Relaxed point defects in Ba2CdZnTe4 (I-42m)

Each is one defect in a periodic cell, named by the atoms that it adds and removes. Nearby atoms may have rearranged, and its site needn't be the most stable one. Unless it was free, the lattice is the bulk crystal's, which may come from another functional.

Zn in place of one Te atom (Ba12Cd6Te23Zn7, charge +2), relaxed in r2SCAN+rVV10:
48
Lattice="8.2155 -8.2155 0 4.1077 -4.1077 11.4324 -4.1077 -12.3232 3.8108" pbc="T T T"
Te 6.916 -9.508 2.045
Te 1.452 -6.755 1.99
Ba 0.125 -12.409 3.744
Zn 0.02 -8.16 3.728
Zn 0.013 -16.399 3.808
Ba 4.023 -16.313 3.753
Cd 4.132 -12.327 3.807
Ba 4.045 -8.191 3.82
Ba 0.025 -4.152 3.822
Zn 7.823 -8.59 4.305
Zn -1.746 -9.958 5.492
Te 1.479 -17.871 5.598
Te 6.736 -15.086 5.631
Te -1.436 -14.949 5.634
Te 1.336 -9.691 5.594
Te 9.712 -9.718 5.667
Te 6.696 -6.722 5.701
Te 2.688 -13.741 5.839
Te 5.574 -10.844 5.784
Te 2.668 -5.551 5.833
Cd 0.032 -16.432 7.624
Ba 4.048 -16.416 7.642
Ba 0.019 -12.381 7.639
Zn 4.097 -12.309 7.633
Ba 8.218 -12.343 7.639
Cd 8.284 -16.393 7.719
Ba 4.087 -8.208 7.652
Te 5.553 -13.768 9.384
Te 2.673 -10.87 9.428
Te 6.761 -17.888 9.599
Te 1.445 -14.968 9.642
Te 6.786 -9.645 9.648
Te 9.7 -14.944 9.691
Cd 4.074 -4.163 11.315
Zn 0.008 -16.402 11.425
Ba 4.145 -16.372 11.424
Zn 8.215 -16.407 11.426
Cd 4.113 -12.355 11.431
Ba 0.067 -12.279 11.416
Ba 8.203 -12.283 11.432
Ba 4.146 -8.236 11.43
Cd 4.126 -20.55 11.463
Te 6.781 -23.155 13.234
Te 1.48 -17.872 13.198
Te 9.681 -17.842 13.203
Te 6.805 -14.956 13.242
Te 5.568 -19.083 13.407
Te 2.646 -13.786 13.517

Zn in place of one Te atom (Ba12Cd6Te23Zn7, charge -2), loosely relaxed in r2SCAN+rVV10:
48
Lattice="8.2155 -8.2155 0 4.1077 -4.1077 11.4324 -4.1077 -12.3232 3.8108" pbc="T T T"
Zn 4.099 -4.106 0.016
Te 7.001 -9.42 2.027
Te 1.472 -6.723 2.043
Ba -0.106 -12.304 3.736
Cd -3.699 -12.045 3.67
Ba 4.164 -16.528 3.806
Cd 4.104 -12.342 3.836
Ba 8.191 -12.213 3.798
Ba 4.212 -8.26 3.78
Zn 0.001 -8.176 3.79
Te 1.475 -17.878 5.55
Te -1.43 -14.961 5.64
Te 6.775 -15.001 5.631
Te 1.377 -9.705 5.559
Te 9.692 -9.7 5.721
Te 6.761 -6.763 5.734
Te 2.652 -13.777 5.845
Te 2.667 -5.567 5.761
Zn 5.15 -19.084 5.864
Te 5.539 -10.878 5.869
Cd 0.09 -16.44 7.605
Ba 8.22 -12.37 7.614
Ba -0.095 -12.339 7.649
Zn 4.09 -12.348 7.634
Cd 0.026 -8.252 7.63
Ba 4.068 -8.229 7.626
Zn 4.075 -4.099 7.565
Ba 4.167 -16.501 7.684
Zn 4.384 -20.274 7.82
Te 5.567 -5.594 9.266
Te 5.593 -13.752 9.417
Te 2.66 -10.863 9.429
Te 10.87 -10.882 9.364
Te 9.666 -14.985 9.624
Te 6.787 -17.878 9.661
Te 1.44 -14.948 9.652
Te 6.758 -9.661 9.664
Ba 4.133 -16.387 11.414
Zn 8.217 -16.402 11.437
Cd 4.184 -12.267 11.426
Ba 8.312 -12.304 11.421
Ba 4.127 -8.099 11.438
Cd 4.136 -20.547 11.507
Ba 8.229 -20.504 11.484
Te 9.703 -17.831 13.206
Te 6.808 -14.949 13.249
Te 2.706 -13.724 13.393
Te 5.559 -19.061 13.492

Zn in place of one Te atom (Ba12Cd6Te23Zn7, charge -4), loosely relaxed in r2SCAN+rVV10:
48
Lattice="8.2155 -8.2155 0 4.1077 -4.1077 11.4324 -4.1077 -12.3232 3.8108" pbc="T T T"
Zn 4.088 -4.105 0.053
Te 1.538 -6.663 1.997
Te 6.862 -9.579 2.052
Ba 8.259 -12.137 3.802
Ba 4.283 -8.207 3.781
Zn 0.135 -8.081 3.775
Ba 4.242 -16.568 3.908
Cd 4.135 -12.312 3.858
Ba -0.138 -12.154 3.876
Cd -3.778 -12.069 3.869
Te 1.495 -17.884 5.543
Te 6.834 -14.787 5.472
Te 1.662 -9.613 5.46
Te -1.409 -14.925 5.639
Te 6.708 -6.766 5.839
Te 2.714 -5.503 5.751
Zn 5.411 -19.109 5.938
Te 2.671 -13.773 5.88
Te 5.55 -10.854 5.928
Cd -0.977 -9.227 6.496
Cd 0.16 -16.375 7.623
Ba 8.262 -12.446 7.621
Ba 3.974 -8.173 7.639
Zn 4.281 -20.237 7.729
Ba -0.052 -12.348 7.685
Zn 4.096 -12.338 7.672
Ba 4.143 -16.586 7.754
Te 5.599 -13.776 9.412
Te 2.659 -10.857 9.466
Te 5.559 -21.982 9.556
Te 9.669 -14.969 9.626
Te 6.825 -17.873 9.691
Te 6.757 -9.659 9.71
Te 1.48 -14.908 9.754
Zn -0.014 -16.404 11.431
Zn 8.25 -16.376 11.369
Ba 8.368 -12.357 11.416
Cd 4.225 -12.256 11.417
Ba 4.072 -8.057 11.442
Ba 8.187 -20.446 11.525
Ba 4.169 -16.42 11.459
Cd 4.142 -20.532 11.564
Te 6.777 -23.185 13.214
Te 1.443 -17.872 13.157
Te 9.683 -17.812 13.21
Te 6.842 -14.945 13.23
Te 2.745 -13.657 13.421
Te 5.559 -19.055 13.581

Zn in place of one Te atom (Ba12Cd6Te23Zn7, charge +1, atomic moments summing to 0.4 μB), loosely relaxed in r2SCAN+rVV10:
48
Lattice="8.2155 -8.2155 0 4.1077 -4.1077 11.4324 -4.1077 -12.3232 3.8108" pbc="T T T"
Te 6.959 -9.455 1.971
Te 1.444 -6.756 2.004
Ba 4.02 -16.346 3.734
Ba 0.082 -12.398 3.746
Zn -0.006 -8.207 3.745
Zn 0.014 -16.393 3.814
Cd 4.147 -12.31 3.783
Ba 4.076 -8.22 3.799
Ba -0.007 -4.154 3.789
Cd 4.114 -4.126 3.815
Cd -3.712 -11.93 3.909
Zn 7.793 -8.611 4.266
Te 1.494 -17.852 5.607
Te 6.71 -15.12 5.613
Te -1.415 -14.932 5.639
Zn -1.968 -10.223 5.583
Te 1.347 -9.714 5.572
Te 9.694 -9.718 5.645
Te 6.708 -6.737 5.699
Te 2.697 -13.729 5.821
Te 5.571 -10.853 5.8
Te 2.645 -5.559 5.827
Ba 4.088 -16.417 7.638
Ba 0.023 -12.336 7.633
Zn 4.115 -12.298 7.639
Ba 8.235 -12.349 7.636
Ba 4.085 -8.195 7.636
Cd 8.219 -16.476 7.677
Cd 8.215 -8.256 7.651
Zn 4.09 -4.105 7.659
Te 5.572 -13.769 9.383
Te 2.676 -10.855 9.427
Te 6.729 -17.898 9.636
Te 1.429 -14.989 9.638
Te 9.653 -14.97 9.634
Te 6.777 -9.65 9.675
Ba 4.108 -16.399 11.436
Zn 8.199 -16.421 11.407
Ba 0.046 -12.31 11.429
Cd 4.128 -12.34 11.421
Ba 8.29 -12.293 11.436
Ba 4.134 -8.143 11.444
Te 1.446 -17.854 13.221
Te 9.689 -17.838 13.182
Te 6.801 -14.956 13.221
Te 6.788 -23.186 13.25
Te 5.546 -19.072 13.399
Te 2.66 -13.774 13.457

Zn in place of one Te atom (Ba12Cd6Te23Zn7, charge -1, atomic moments summing to 0.4 μB), loosely relaxed in r2SCAN+rVV10:
48
Lattice="8.2155 -8.2155 0 4.1077 -4.1077 11.4324 -4.1077 -12.3232 3.8108" pbc="T T T"
Te 7.002 -9.412 2.018
Te 1.476 -6.728 2.033
Ba 4.144 -16.518 3.796
Zn 0.006 -16.399 3.831
Cd 4.109 -12.365 3.837
Ba -0.078 -12.303 3.757
Ba 8.199 -12.219 3.791
Zn 0.001 -8.167 3.779
Ba 4.199 -8.238 3.808
Te 1.465 -17.87 5.591
Te 6.766 -15.001 5.613
Te -1.429 -14.947 5.643
Te 1.379 -9.684 5.571
Te 9.675 -9.682 5.698
Te 5.543 -10.872 5.847
Te 6.748 -6.749 5.773
Te 2.653 -5.563 5.778
Zn 5.191 -19.256 5.859
Te 2.661 -13.777 5.852
Cd 0.049 -16.434 7.619
Ba -0.089 -12.324 7.647
Zn 4.095 -12.331 7.631
Ba 8.219 -12.345 7.617
Cd 0.001 -8.226 7.628
Ba 4.06 -8.246 7.627
Zn 4.082 -4.088 7.558
Ba 4.154 -16.54 7.675
Zn 4.303 -20.281 7.854
Te 5.577 -5.587 9.245
Te 5.591 -13.76 9.39
Te 2.666 -10.866 9.442
Te 10.865 -10.869 9.353
Te 1.445 -14.951 9.626
Te 9.665 -14.972 9.618
Te 6.794 -17.868 9.668
Te 6.772 -9.659 9.692
Ba 4.141 -16.383 11.41
Zn 8.233 -16.396 11.44
Cd 4.198 -12.286 11.421
Ba 8.337 -12.309 11.427
Ba 4.133 -8.09 11.433
Cd 4.134 -20.554 11.519
Ba 8.236 -20.511 11.462
Te 9.707 -17.828 13.21
Te 6.822 -14.946 13.26
Te 2.705 -13.732 13.398
Te 5.569 -19.057 13.492
Cd 0.407 -16.162 15.049

Zn in place of one Te atom (Ba12Cd6Te23Zn7, charge -3, atomic moments summing to 0.4 μB), relaxed in r2SCAN+rVV10:
48
Lattice="8.2155 -8.2155 0 4.1077 -4.1077 11.4324 -4.1077 -12.3232 3.8108" pbc="T T T"
Te 6.863 -9.566 2.047
Te 1.543 -6.667 1.993
Ba -0.096 -12.18 3.847
Ba 8.246 -12.131 3.795
Ba 4.279 -8.199 3.797
Zn 0.115 -8.068 3.753
Ba 4.239 -16.548 3.872
Zn -0.006 -16.421 3.86
Cd 4.137 -12.33 3.854
Cd -3.754 -12.069 3.871
Te 1.635 -9.614 5.44
Te 6.82 -14.779 5.461
Te 1.486 -17.862 5.611
Te -1.413 -14.923 5.645
Te 9.663 -9.668 5.741
Te 6.731 -6.759 5.835
Te 2.704 -5.511 5.781
Zn 5.454 -19.136 5.943
Te 2.675 -13.767 5.881
Te 5.556 -10.859 5.905
Cd -0.969 -9.183 6.52
Cd 0.081 -16.381 7.636
Ba 8.267 -12.423 7.64
Zn 4.278 -20.256 7.723
Ba 4.13 -16.583 7.725
Ba -0.094 -12.316 7.708
Zn 4.097 -12.324 7.667
Ba 3.988 -8.172 7.657
Te 5.585 -13.781 9.403
Te 2.664 -10.852 9.465
Te 9.673 -14.958 9.625
Te 6.806 -17.852 9.687
Te 1.467 -14.942 9.695
Te 6.767 -9.666 9.721
Zn -0.001 -16.406 11.442
Zn 8.256 -16.37 11.364
Ba 8.384 -12.362 11.435
Cd 4.227 -12.26 11.418
Ba 4.065 -8.051 11.437
Ba 8.189 -20.465 11.504
Ba 4.171 -16.446 11.491
Cd 4.146 -20.543 11.565
Te 6.789 -23.177 13.224
Te 1.465 -17.867 13.162
Te 9.684 -17.814 13.21
Te 6.834 -14.96 13.24
Te 2.747 -13.685 13.411
Te 5.577 -19.066 13.584
